Relaxed structures: Im-3m Li(100) on Pm-3n W(100)

2 cells of Li(100) on 1 of W(100), with [011] along [010]; the film is strained by +2.5% and +2.5% in the plane and −3.5% along its normal. The learned potential PET-MAD placed the film on the substrate, for up to three pairs of terminations. DFT then relaxed up to 6 Å on each side of the interface, with the rest of the substrate held and the rest of the film rigid, and the same atoms of each slab alone.

The interface (Li14W20), relaxed in r2SCAN+rVV10:
34
Lattice="5.037 0 0 0 5.037 0 0 0 35.84" pbc="T T F"
W 5.032 2.516 6.761
W 0.002 0 7.724
W 2.521 1.248 7.964
W 2.522 3.786 7.965
W 0 2.517 9.14
W 1.252 0 10.39
W 2.519 2.519 10.412
W 3.79 5.035 10.39
W 0.001 2.517 11.677
W 0 0 12.917
W 2.519 1.259 12.917
W 2.519 3.778 12.917
W 0.002 2.519 14.241
W 1.256 0.001 15.417
W 3.785 0.001 15.414
W 2.522 2.519 15.419
W 0.006 2.52 16.836
W 2.535 1.261 17.841
W 2.536 3.78 17.84
W 0.025 0.002 17.897
Li 0.054 2.522 19.445
Li 3.578 0.004 20.228
Li 1.023 0.011 20.614
Li 2.634 2.526 20.689
Li 0.226 2.546 22.502
Li 2.906 0.03 22.836
Li 0.326 0.032 24.176
Li 2.844 2.55 24.176
Li 2.842 0.033 25.807
Li 0.324 2.552 25.807
Li 0.323 0.038 27.405
Li 2.841 2.557 27.405
Li 2.838 0.039 29.185
Li 0.319 2.558 29.185

The strained slab of Im-3m Li(100) alone (Li14), relaxed in r2SCAN+rVV10:
14
Lattice="5.037 0 0 0 5.037 0 0 0 23.04" pbc="T T F"
Li 2.871 0.043 6.509
Li 0.352 2.562 6.509
Li 0.355 0.041 8.29
Li 2.874 2.56 8.29
Li 2.876 0.037 9.889
Li 0.357 2.555 9.889
Li 0.358 0.035 11.522
Li 2.877 2.554 11.522
Li 2.875 0.037 13.152
Li 0.356 2.555 13.152
Li 0.355 0.042 14.75
Li 2.874 2.56 14.75
Li 2.87 0.043 16.531
Li 0.352 2.562 16.531

The interface (Li14W20), relaxed in r2SCAN+rVV10:
34
Lattice="5.037 0 0 0 5.037 0 0 0 35.84" pbc="T T F"
W 2.52 2.518 7.007
W 3.787 0.003 7.128
W 1.271 5.031 7.131
W 0 2.517 7.991
W 0.002 0 9.465
W 2.518 1.267 9.459
W 2.521 3.767 9.458
W 0.001 2.519 10.632
W 1.259 0 11.934
W 3.778 0 11.934
W 2.519 2.519 11.934
W 0 2.513 13.159
W 0 5.028 14.442
W 2.518 1.255 14.47
W 2.52 3.759 14.47
W 0 2.506 15.694
W 1.254 5.025 16.918
W 3.785 5.025 16.918
W 2.52 2.514 17.082
W 0.002 2.467 18.104
Li 2.52 1.043 19.364
Li 0.002 4.912 19.495
Li 2.526 3.59 19.732
Li 0.017 2.192 20.908
Li 2.544 1.74 22.256
Li 0.038 4.524 22.31
Li 0.034 1.848 23.933
Li 2.552 4.367 23.933
Li 2.55 1.85 25.563
Li 0.032 4.368 25.563
Li 0.031 1.855 27.162
Li 2.549 4.373 27.162
Li 2.546 1.856 28.942
Li 0.027 4.375 28.942
